Relaxed structures from a DFT study of these cases:
- tetrakis(dimethylamido)hafnium adsorbed on a full inhibitor layer of butylamine (bound by BuNH2 + OH* → C4H10N* + H2O; 4.2 per nm²) on amorphous HfO2 with 6.7 OH per nm²
- the reaction Hf(NMe2)4 → HfC8H24N4(H)* (in which the surface's O-H bond parts, with what it took from the surface in brackets; Hf(NMe2)4 = tetrakis(dimethylamido)hafnium) at a full inhibitor layer of butylamine (bound by BuNH2 + OH* → C4H10N* + H2O; 4.2 per nm²) on amorphous HfO2 with 6.7 OH per nm²
- the reaction [C4H9N]H* + Hf(NMe2)4 → [C4H9N]Hf(NMe2)3* + HNMe2 (Hf(NMe2)4 = tetrakis(dimethylamido)hafnium) at a full inhibitor layer of butylamine (bound by BuNH2 + OH* → C4H10N* + H2O; 4.2 per nm²) on amorphous HfO2 with 6.7 OH per nm²
- the reaction O-H* + Hf(NMe2)4 → O-Hf(NMe2)3* + HNMe2 (Hf(NMe2)4 = tetrakis(dimethylamido)hafnium) at a full inhibitor layer of butylamine (bound by BuNH2 + OH* → C4H10N* + H2O; 4.2 per nm²) on amorphous HfO2 with 6.7 OH per nm²
- tetrakis(dimethylamido)hafnium adsorbed on a full inhibitor layer of butylamine (bound by BuNH2 + OH* → C4H10N* + H2O; 4.2 per nm²), less one molecule per cell, on amorphous HfO2 with 6.7 OH per nm²
- the reaction O-H* + Hf(NMe2)4 → O-Hf(NMe2)3* + HNMe2 (Hf(NMe2)4 = tetrakis(dimethylamido)hafnium) at a full inhibitor layer of butylamine (bound by BuNH2 + OH* → C4H10N* + H2O; 4.2 per nm²), less one molecule per cell, on amorphous HfO2 with 6.7 OH per nm²
- the reaction Hf(NMe2)4 → HfC8H24N4(H)* (in which the surface's O-H bond parts, with what it took from the surface in brackets; Hf(NMe2)4 = tetrakis(dimethylamido)hafnium) at a full inhibitor layer of butylamine (bound by BuNH2 + OH* → C4H10N* + H2O; 4.2 per nm²), less one molecule per cell, on amorphous HfO2 with 6.7 OH per nm²
- the reaction [C4H10N]* + Hf(NMe2)4 → NMe2* + [C4H10N]Hf(NMe2)3 (Hf(NMe2)4 = tetrakis(dimethylamido)hafnium) at a full inhibitor layer of butylamine (bound by BuNH2 + OH* → C4H10N* + H2O; 4.2 per nm²), less one molecule per cell, on amorphous HfO2 with 6.7 OH per nm²

They can include metastable forms and reference structures, such as a clean host or a free molecule. Learned potentials proposed many of the starting structures, and made any amorphous part.

A slab (C28H83Hf29N9O58), relaxed in r2SCAN+rVV10 with the first 49 atoms held:
207
Lattice="11.0452 0 0 -0.3012 10.8186 0 0 0 35" pbc="T T F"
H 3.936 6.808 6
O 4.147 7.473 6.655
H 0.503 1.544 7.021
H 2.618 3.776 7.005
O 1.034 0.885 7.479
O 1.971 3.436 7.627
H 6.892 8.544 7.691
O 1.544 9.102 7.869
O 9.528 8.735 8.066
Hf 3.057 7.979 8.209
H 4.377 10.627 8.22
O 2.018 6.307 8.3
O 4.565 9.685 8.311
O 6.901 8.257 8.61
Hf -0.088 9.996 8.559
O 10.165 4.413 8.75
Hf 2.333 1.742 8.914
O 4.261 1.958 8.916
Hf 1.026 4.792 8.981
H 6.879 6.044 8.958
O 9.872 0.572 9.287
O 6.962 5.309 9.578
O 7.571 2.533 9.751
Hf 8.725 8.243 9.782
O 1.72 0.124 9.932
Hf 5.617 9.168 10.042
O 1.548 3.061 10.13
Hf 8.717 4.309 10.109
O 3.958 7.954 10.117
Hf 5.618 2.347 10.356
O 9.403 6.454 10.389
O 10.53 9.066 10.431
O 5.564 0.263 10.567
Hf 8.797 1.012 10.78
O 7.66 9.826 10.836
O 0.983 5.385 10.872
O 5.046 4.194 10.951
O 6.887 7.56 10.973
O 9.74 2.813 11.216
Hf 6.206 5.764 11.69
O 1.466 8.172 11.661
Hf 0.733 10.249 11.7
Hf -0.152 6.857 11.828
Hf 0.517 3.438 11.92
O 7.726 4.499 11.956
O 4.279 2.079 12.061
O 6.846 1.814 12.203
Hf 3.387 7.977 12.179
O 5.192 9.052 12.168
O 9.84 0.18 12.341
O 0.899 1.435 12.32
O 4.204 6.089 12.37
O 2.83 10.186 12.528
O 10.27 5.009 12.559
Hf 5.088 0.284 12.716
Hf 4.017 4 12.798
O 9.402 8.07 12.786
Hf 7.354 8.666 12.759
O 2.1 3.71 13.173
O 6.742 6.817 13.42
Hf 7.56 3.189 13.477
O 6.634 10.418 13.566
O 0.46 9.886 13.702
O 5.751 3.908 13.784
O 0.469 6.79 13.827
Hf 10.719 1.047 14.011
O 10.893 3.098 14.214
O 3.083 8.104 14.216
O 8.604 1.67 14.436
Hf 10.288 5.103 14.548
O 4.429 0.234 14.67
Hf 10.243 8.533 14.733
Hf 2.272 10.132 14.749
O 8.311 4.672 14.786
O 3.279 4.99 14.944
H 5.646 5.058 14.948
O 7.926 8.643 14.883
O 1.543 1.182 15.013
Hf 7.645 10.731 15.224
Hf 1.922 3.264 15.288
Hf 2.031 6.716 15.271
Hf 7.543 6.585 15.397
O 9.685 10.428 15.399
O 9.581 6.774 15.544
O 0.83 5.019 15.741
O 5.765 5.542 15.807
O 0.984 8.453 15.794
O 3.784 2.651 15.852
O 6.634 0.374 16.546
H 9.466 2.433 16.491
H 7.449 3.046 16.572
Hf 4.793 1.076 16.818
Hf 4.248 4.586 16.905
N 2.703 10.448 16.891
O 3.054 6.559 17.051
H 2.952 9.508 17.207
H 0.586 10.519 17.16
C 9.877 2.103 17.447
H 10.963 2.187 17.394
N 7.434 6.965 17.394
C 7.042 3.361 17.538
N 2.216 3.676 17.509
C 1.801 0.058 17.649
H 9.654 1.037 17.557
H 1.757 1.149 17.592
N 5.613 3.03 17.58
H 7.208 4.442 17.603
H 8.796 8.541 17.638
H 2.663 2.864 17.939
H 0.35 4.527 17.887
H 6.712 6.513 17.949
H 2.645 6.658 17.916
H 4.794 8.029 17.872
H 10.256 6.694 18.028
C 8.362 7.707 18.217
H 5.725 9.491 18.224
H 9.473 3.962 18.459
C 1.179 4.114 18.459
H 7.534 1.622 18.633
H 5.401 2.88 18.565
C 9.272 2.895 18.593
C 7.774 2.682 18.669
C 5.21 8.644 18.676
O 4.748 0.803 18.79
N 4.799 5.355 18.773
H 4.537 6.329 18.845
C 9.522 6.906 18.812
H 0.792 3.223 18.962
H 7.838 8.192 19.047
H 3.507 9.627 19.039
C 1.437 10.468 19.107
H 9.141 5.94 19.158
H 1.398 6.13 19.204
H 5.931 8.053 19.229
H 1.421 9.372 19.186
H 7.48 10.488 19.179
H 10.363 10.683 19.32
H 9.744 2.614 19.54
H 2.621 0.024 19.631
H 7.386 3.063 19.619
C 1.565 5.103 19.557
N 4.183 9.129 19.605
H 0.524 1.303 19.715
H 2.956 7.389 19.691
H 10.167 8.731 19.705
C 0.524 0.213 19.821
H 2.628 5.012 19.777
H 8.914 0.712 20.048
H 2.923 2.229 19.964
H 7.306 5.403 20.047
C 10.142 7.673 19.976
H 5.337 3.85 20.144
C 5.196 4.936 20.107
H 0.139 7.385 20.126
C 7.891 10.713 20.168
C 3.494 8.076 20.349
H 8.459 9.837 20.507
H 10.738 5.123 20.621
H 6.285 6.714 20.606
Hf 5.165 0.247 20.731
C 6.435 5.631 20.672
C 0.743 4.895 20.827
H 4.383 5.132 20.827
H 4.21 7.503 20.934
C 3.021 2.475 21.025
H 2.782 8.526 21.039
N 7.162 0.233 21.115
H 3.117 3.562 21.114
H 0.766 3.832 21.084
H 8.327 7.764 21.173
C 9.379 7.491 21.282
C 0.208 10.667 21.296
H 0.273 9.587 21.438
H 2.08 2.204 21.531
N 4.153 1.803 21.608
H 9.408 6.448 21.605
H 10.649 0.199 21.795
H 1.366 0.29 21.806
H 8.36 3.894 21.802
H 1.209 6.779 21.824
H 6.784 3.102 21.853
C 1.24 5.704 22.017
C 6.713 5.263 22.128
H 9.792 8.1 22.089
H 6.217 8.713 22.195
C 7.381 3.904 22.293
H 2.276 5.445 22.255
C 7.756 0.464 22.415
H 8.459 1.311 22.392
N 4.505 9.911 22.473
H 7.339 6.032 22.587
H 5.767 5.282 22.683
H 8.021 10.399 22.753
H 0.639 5.515 22.908
H 4.843 7.854 22.926
C 5.371 8.825 22.88
C 4.324 2.249 22.975
H 4.566 3.322 23.016
H 2.697 10.767 23.096
H 6.992 0.674 23.163
H 7.534 3.659 23.346
H 2.754 9.003 23.277
C 3.354 9.933 23.341
H 5.123 1.698 23.471
H 3.406 2.107 23.567
H 5.783 8.988 23.89
H 3.642 10.032 24.401

A slab (C26H76Hf29N8O58), relaxed in r2SCAN+rVV10 with the first 49 atoms held:
197
Lattice="11.0452 0 0 -0.3012 10.8186 0 0 0 35" pbc="T T F"
H 3.936 6.808 6
O 4.147 7.473 6.655
H 0.503 1.544 7.021
H 2.618 3.776 7.005
O 1.034 0.885 7.479
O 1.971 3.436 7.627
H 6.892 8.544 7.691
O 1.544 9.102 7.869
O 9.528 8.735 8.066
Hf 3.057 7.979 8.209
H 4.377 10.627 8.22
O 2.018 6.307 8.3
O 4.565 9.685 8.311
O 6.901 8.257 8.61
Hf -0.088 9.996 8.559
O 10.165 4.413 8.75
Hf 2.333 1.742 8.914
O 4.261 1.958 8.916
Hf 1.026 4.792 8.981
H 6.879 6.044 8.958
O 9.872 0.572 9.287
O 6.962 5.309 9.578
O 7.571 2.533 9.751
Hf 8.725 8.243 9.782
O 1.72 0.124 9.932
Hf 5.617 9.168 10.042
O 1.548 3.061 10.13
Hf 8.717 4.309 10.109
O 3.958 7.954 10.117
Hf 5.618 2.347 10.356
O 9.403 6.454 10.389
O 10.53 9.066 10.431
O 5.564 0.263 10.567
Hf 8.797 1.012 10.78
O 7.66 9.826 10.836
O 0.983 5.385 10.872
O 5.046 4.194 10.951
O 6.887 7.56 10.973
O 9.74 2.813 11.216
Hf 6.206 5.764 11.69
O 1.466 8.172 11.661
Hf 0.733 10.249 11.7
Hf -0.152 6.857 11.828
Hf 0.517 3.438 11.92
O 7.726 4.499 11.956
O 4.279 2.079 12.061
O 6.846 1.814 12.203
Hf 3.387 7.977 12.179
O 5.192 9.052 12.168
O 9.862 0.18 12.327
O 0.914 1.441 12.323
O 4.206 6.088 12.373
O 2.835 10.184 12.531
O 10.269 5.009 12.562
Hf 5.092 0.285 12.708
Hf 4.02 3.998 12.798
O 9.399 8.072 12.779
Hf 7.354 8.663 12.758
O 2.102 3.727 13.177
O 6.736 6.817 13.426
Hf 7.571 3.188 13.472
O 6.641 10.422 13.553
O 0.461 9.885 13.702
O 5.756 3.9 13.775
O 0.45 6.799 13.836
Hf 10.735 1.05 14.01
O 10.901 3.103 14.218
O 3.067 8.105 14.213
O 8.631 1.668 14.404
Hf 10.275 5.104 14.554
O 4.432 0.244 14.666
Hf 10.233 8.533 14.732
Hf 2.268 10.112 14.749
O 8.306 4.658 14.8
O 7.93 8.65 14.876
O 1.551 1.188 15.023
H 5.697 4.948 14.962
O 3.264 5.022 14.965
Hf 7.66 10.742 15.204
Hf 1.92 3.274 15.288
Hf 2.012 6.726 15.285
Hf 7.522 6.594 15.41
O 9.695 10.433 15.395
O 9.557 6.774 15.557
O 0.816 5.023 15.746
O 3.801 2.679 15.804
O 5.795 5.463 15.81
O 0.971 8.465 15.798
O 6.644 0.484 16.471
H 9.37 2.332 16.537
Hf 4.779 1.076 16.729
H 7.354 3.116 16.678
Hf 4.229 4.637 16.92
N 2.739 10.448 16.86
O 3.05 6.582 17.049
H 0.633 10.631 17.143
H 3.111 9.6 17.289
H 10.893 2.138 17.407
N 7.281 7.054 17.375
C 9.81 2.027 17.488
N 2.225 3.682 17.52
H 9.617 0.958 17.624
C 1.868 0.055 17.663
H 1.881 1.149 17.733
N 5.511 3.007 17.673
C 6.948 3.347 17.668
H 7.097 4.425 17.813
H 8.526 8.698 17.797
H 2.648 2.85 17.936
H 0.451 4.707 17.934
H 6.523 6.6 17.881
H 2.776 6.84 17.933
H 10.05 6.846 17.959
C 8.142 7.784 18.284
H 9.413 3.891 18.497
C 1.202 4.135 18.48
H 7.485 1.538 18.646
C 9.213 2.824 18.637
O 4.827 0.57 18.711
C 7.712 2.6 18.739
H 5.276 2.849 18.651
N 4.79 5.474 18.756
H 4.57 6.463 18.832
C 9.353 6.989 18.79
H 0.69 3.248 18.865
H 1.274 9.23 19.004
H 9.014 5.989 19.084
H 7.56 8.134 19.145
C 1.503 10.3 19.061
H 7.515 10.348 19.406
H 10.822 0.038 19.509
H 1.76 5.996 19.469
H 3.361 8.251 19.468
H 2.483 10.393 19.531
H 9.701 2.546 19.577
H 7.351 2.919 19.722
C 1.658 4.928 19.703
H 10.094 8.749 19.755
C 0.775 0.192 19.928
H 0.958 1.272 19.875
H 2.647 4.595 20.013
H 0.034 7.339 20.045
C 10.041 7.676 19.965
H 5.449 3.971 20.054
C 5.187 5.033 20.077
H 7.248 5.658 20.136
H 8.923 0.649 20.21
H 3.23 2.498 20.272
C 7.885 10.672 20.386
H 10.72 5.065 20.53
Hf 5.184 0.142 20.562
H 6.096 6.886 20.64
C 3.437 8.113 20.551
C 6.33 5.816 20.712
H 3.723 7.071 20.748
H 4.34 5.097 20.782
H 8.424 9.827 20.833
C 0.674 4.759 20.856
H 2.423 8.241 20.965
H 0.593 3.69 21.087
N 4.393 9.032 21.11
N 7.11 0.303 21.233
C 9.334 7.443 21.295
H 8.29 7.757 21.256
C 3.221 2.407 21.362
C 0.519 10.565 21.383
H 0.309 9.498 21.475
H 9.341 6.382 21.555
H 2.182 2.228 21.678
N 4.095 1.345 21.794
H 3.522 3.377 21.783
H 8.097 3.943 21.825
H 1.513 10.741 21.802
H 1.1 6.597 21.933
H 0.087 0.283 21.991
H 6.478 3.256 21.959
C 1.074 5.52 22.111
H 9.812 7.987 22.113
C 6.553 5.427 22.172
C 7.14 4.033 22.35
H 2.071 5.221 22.447
C 7.615 0.677 22.531
H 8.381 1.466 22.455
C 4.689 8.675 22.486
H 5.055 7.643 22.56
H 5.595 5.484 22.705
H 7.208 6.161 22.65
H 0.376 5.337 22.931
H 5.47 9.322 22.897
H 7.788 10.641 23.043
H 3.803 8.752 23.139
H 6.82 1.059 23.174
C 4.047 1.209 23.234
H 7.319 3.808 23.403
H 4.657 0.372 23.578
H 3.019 1.038 23.59
H 4.415 2.119 23.734

A slab (C20H59Hf28N5O58), relaxed in r2SCAN+rVV10 with the first 49 atoms held:
170
Lattice="11.0452 0 0 -0.3012 10.8186 0 0 0 30" pbc="T T F"
H 3.936 6.808 6
O 4.147 7.473 6.655
H 0.503 1.544 7.021
H 2.618 3.776 7.005
O 1.034 0.885 7.479
O 1.971 3.436 7.627
H 6.892 8.544 7.691
O 1.544 9.102 7.87
O 9.528 8.735 8.066
Hf 3.057 7.979 8.209
H 4.377 10.627 8.22
O 2.018 6.307 8.3
O 4.565 9.685 8.312
O 6.901 8.257 8.61
Hf -0.088 9.996 8.559
O 10.165 4.413 8.75
Hf 2.333 1.742 8.914
O 4.261 1.958 8.916
Hf 1.026 4.792 8.981
H 6.879 6.044 8.958
O 9.872 0.572 9.287
O 6.962 5.309 9.578
O 7.571 2.533 9.751
Hf 8.725 8.243 9.782
O 1.72 0.124 9.932
Hf 5.617 9.168 10.042
O 1.548 3.061 10.13
Hf 8.717 4.309 10.109
O 3.958 7.954 10.117
Hf 5.618 2.347 10.356
O 9.403 6.454 10.389
O 10.53 9.066 10.431
O 5.564 0.263 10.567
Hf 8.797 1.012 10.78
O 7.66 9.826 10.836
O 0.983 5.385 10.872
O 5.046 4.194 10.951
O 6.887 7.56 10.973
O 9.74 2.813 11.216
Hf 6.206 5.764 11.69
O 1.466 8.172 11.661
Hf 0.733 10.249 11.7
Hf -0.152 6.857 11.828
Hf 0.517 3.438 11.92
O 7.726 4.499 11.956
O 4.279 2.079 12.061
O 6.846 1.814 12.203
Hf 3.387 7.977 12.179
O 5.192 9.052 12.168
O 9.98 0.181 12.255
O 1.008 1.497 12.362
O 4.177 6.118 12.351
O 2.794 10.19 12.534
Hf 5.147 0.29 12.627
O 10.286 5.037 12.598
Hf 7.375 8.688 12.746
Hf 4.038 3.959 12.814
O 9.401 8.101 12.786
O 2.073 4.01 13.152
O 6.736 6.89 13.472
O 6.704 10.464 13.474
Hf 7.491 3.154 13.579
O 5.799 4.297 13.624
O 0.447 9.914 13.727
O 0.376 6.881 13.91
Hf 10.8 1.072 13.997
O -0.052 3.16 14.231
O 2.998 8.118 14.242
O 8.873 1.749 14.253
O 4.464 0.055 14.534
Hf 10.231 5.155 14.582
Hf 10.148 8.609 14.737
O 8.291 4.699 14.837
O 7.942 8.764 14.85
Hf 2.24 10.098 14.771
O 3.861 2.805 14.93
O 6.569 1.894 15.043
H 5.752 4.934 14.985
Hf 7.914 0.15 15.122
O 1.571 1.221 15.113
Hf 1.865 3.362 15.142
O 3.196 5.233 15.158
Hf 7.456 6.694 15.393
Hf 1.902 6.826 15.359
O 9.627 10.527 15.382
O 9.48 6.846 15.631
O 0.753 5.057 15.815
Hf 4.882 1.444 15.944
O 5.857 5.385 15.897
O 0.957 8.628 15.863
O 6.207 10.727 16.638
N 3.125 10.686 16.826
H 6.09 9.787 16.866
H 7.272 2.97 17.011
Hf 4.17 4.886 16.952
H 9.26 2.041 17.102
H 3.783 9.939 17.059
O 2.923 6.675 17.195
N 6.82 7.568 17.192
N 2.433 3.472 17.322
H 2.713 2.54 17.617
N 5.259 2.948 17.594
H 1.619 0.494 17.67
H 6.079 7.068 17.682
H 8.519 8.693 17.693
C 6.697 3.133 17.924
C 2.582 0.089 18.006
H 9.089 0.5 17.975
H 2.904 7.236 17.973
C 9.425 1.538 18.063
H 0.438 3.593 18.088
H 10.506 1.51 18.219
H 6.915 4.173 18.211
C 7.647 8.239 18.186
C 1.451 3.939 18.333
H 1.404 5.029 18.288
H 1.504 8.927 18.254
H 4.775 2.787 18.477
H 3.03 0.846 18.675
H 7.112 9.076 18.671
H 6.853 1.192 18.829
H 8.777 6.533 18.847
N 4.701 5.534 18.853
C 2.045 9.668 18.854
C 7.177 2.216 19.041
H 3.025 9.242 19.12
C 8.698 2.244 19.203
H 5.524 5.034 19.18
H 9.037 3.285 19.272
C 8.126 7.299 19.289
C 1.802 3.5 19.746
H 7.249 6.769 19.685
H 1.678 2.413 19.837
H 4.696 7.43 19.833
H 2.861 3.719 19.932
C 4.269 6.412 19.921
H 3.176 6.535 19.883
H 0.254 10.272 19.88
H 6.696 2.52 19.98
H 9.744 8.491 20.046
H 8.971 1.768 20.15
C 1.28 9.978 20.134
C 8.841 8.006 20.431
H 2.036 0.029 20.623
H -0.113 4.039 20.565
H 0.851 7.911 20.643
H 1.117 5.277 20.734
C 0.946 4.195 20.798
H 8.201 8.811 20.812
C 1.273 8.807 21.104
H 9.85 6.252 21.215
C 4.644 5.852 21.291
H 4.279 4.82 21.352
H 5.739 5.793 21.35
H 2.292 8.569 21.416
C 9.2 7.058 21.568
H 8.3 6.595 21.982
H 0.69 9.023 22.001
C 1.235 3.715 22.213
H 1.031 2.646 22.311
H 9.717 7.569 22.382
H 4.43 7.693 22.386
H 2.285 3.875 22.473
H 3.022 6.648 22.451
C 4.117 6.646 22.477
H 0.625 4.241 22.95
C 4.595 6.083 23.809
H 4.274 5.045 23.93
H 5.686 6.099 23.871
H 4.203 6.653 24.653

A slab (C20H59Hf28N5O58), relaxed in r2SCAN+rVV10 with the first 49 atoms held:
170
Lattice="11.0452 0 0 -0.3012 10.8186 0 0 0 30" pbc="T T F"
H 3.936 6.808 6
O 4.147 7.473 6.655
H 0.503 1.544 7.021
H 2.618 3.776 7.005
O 1.034 0.885 7.479
O 1.971 3.436 7.627
H 6.892 8.544 7.691
O 1.544 9.102 7.87
O 9.528 8.735 8.066
Hf 3.057 7.979 8.209
H 4.377 10.627 8.22
O 2.018 6.307 8.3
O 4.565 9.685 8.312
O 6.901 8.257 8.61
Hf -0.088 9.996 8.559
O 10.165 4.413 8.75
Hf 2.333 1.742 8.914
O 4.261 1.958 8.916
Hf 1.026 4.792 8.981
H 6.879 6.044 8.958
O 9.872 0.572 9.287
O 6.962 5.309 9.578
O 7.571 2.533 9.751
Hf 8.725 8.243 9.782
O 1.72 0.124 9.932
Hf 5.617 9.168 10.042
O 1.548 3.061 10.13
Hf 8.717 4.309 10.109
O 3.958 7.954 10.117
Hf 5.618 2.347 10.356
O 9.403 6.454 10.389
O 10.53 9.066 10.431
O 5.564 0.263 10.567
Hf 8.797 1.012 10.78
O 7.66 9.826 10.836
O 0.983 5.385 10.872
O 5.046 4.194 10.951
O 6.887 7.56 10.973
O 9.74 2.813 11.216
Hf 6.206 5.764 11.69
O 1.466 8.172 11.661
Hf 0.733 10.249 11.7
Hf -0.152 6.857 11.828
Hf 0.517 3.438 11.92
O 7.726 4.499 11.956
O 4.279 2.079 12.061
O 6.846 1.814 12.203
Hf 3.387 7.977 12.179
O 5.192 9.052 12.168
O 9.979 0.18 12.255
O 1.008 1.496 12.361
O 4.179 6.119 12.351
O 2.794 10.187 12.534
Hf 5.147 0.289 12.627
O 10.285 5.037 12.597
Hf 7.378 8.692 12.744
Hf 4.039 3.96 12.815
O 9.402 8.099 12.782
O 2.076 4.01 13.151
O 6.734 6.893 13.472
O 6.703 10.465 13.474
Hf 7.489 3.153 13.581
O 5.799 4.297 13.629
O 0.448 9.912 13.728
O 0.373 6.882 13.912
Hf 10.799 1.071 13.995
O -0.052 3.159 14.226
O 2.997 8.118 14.243
O 8.872 1.75 14.251
O 4.459 0.057 14.533
Hf 10.228 5.152 14.58
Hf 10.149 8.607 14.738
O 8.288 4.698 14.837
O 7.949 8.766 14.842
Hf 2.239 10.093 14.772
O 3.862 2.801 14.93
H 5.757 4.931 14.994
Hf 7.915 0.15 15.123
O 1.569 1.221 15.115
O 6.573 1.896 15.055
Hf 1.868 3.357 15.141
O 3.203 5.238 15.159
Hf 7.451 6.699 15.385
Hf 1.898 6.821 15.359
O 9.629 10.528 15.382
O 9.475 6.842 15.632
O 0.754 5.055 15.806
Hf 4.881 1.438 15.945
O 5.863 5.385 15.906
O 0.957 8.626 15.866
O 6.204 10.703 16.626
H 6.102 9.752 16.835
N 3.124 10.686 16.832
Hf 4.169 4.893 16.957
H 9.19 1.953 17.15
H 7.249 2.943 17.063
H 3.78 9.941 17.079
O 2.885 6.649 17.212
N 6.799 7.629 17.16
N 2.427 3.479 17.322
H 1.601 0.484 17.649
H 2.727 2.552 17.61
N 5.228 2.942 17.61
H 8.582 8.633 17.634
H 6.066 7.131 17.666
C 2.568 0.104 18.001
H 9.003 0.388 17.976
C 6.661 3.086 17.97
H 2.867 7.206 17.993
C 9.344 1.42 18.096
H 0.459 3.375 18.146
C 7.692 8.233 18.142
H 1.2 4.955 18.167
H 10.424 1.378 18.259
C 1.412 3.895 18.319
H 6.895 4.11 18.298
H 1.593 8.912 18.282
H 4.724 2.784 18.482
H 3 0.886 18.652
H 8.601 6.377 18.712
H 7.229 9.097 18.652
H 6.751 1.113 18.807
N 4.734 5.584 18.834
C 2.049 9.706 18.885
C 7.098 2.12 19.063
H 5.568 5.103 19.163
C 8.131 7.236 19.21
H 3.031 9.35 19.233
C 8.615 2.098 19.251
H 8.981 3.125 19.373
H 7.228 6.849 19.702
C 1.858 3.654 19.753
H 4.693 7.507 19.76
H 10.037 8.029 19.78
H 0.134 10.134 19.76
H 1.959 2.576 19.934
H 2.854 4.093 19.887
C 4.297 6.481 19.885
H 3.2 6.574 19.863
H 6.605 2.402 20.002
C 1.172 10.02 20.092
H 8.857 1.574 20.182
C 9.078 7.803 20.257
H 1.768 0.171 20.511
H 10.928 3.86 20.573
H 0.831 5.332 20.605
H 8.691 8.759 20.631
C 0.889 4.249 20.766
H 1.064 7.965 20.785
H 9.569 5.852 21.062
C 1.271 8.963 21.181
C 4.699 5.977 21.268
H 5.796 5.959 21.33
H 4.371 4.935 21.364
C 9.279 6.842 21.423
H 2.277 8.944 21.604
H 8.353 6.723 21.991
H 0.567 9.149 21.994
H 10.054 7.183 22.113
C 1.279 3.964 22.209
H 4.438 7.844 22.305
H 1.296 2.889 22.404
H 2.275 4.354 22.429
H 3.044 6.783 22.368
C 4.138 6.796 22.421
H 0.579 4.42 22.912
C 4.591 6.277 23.778
H 4.277 5.24 23.924
H 5.679 6.306 23.865
H 4.175 6.868 24.596
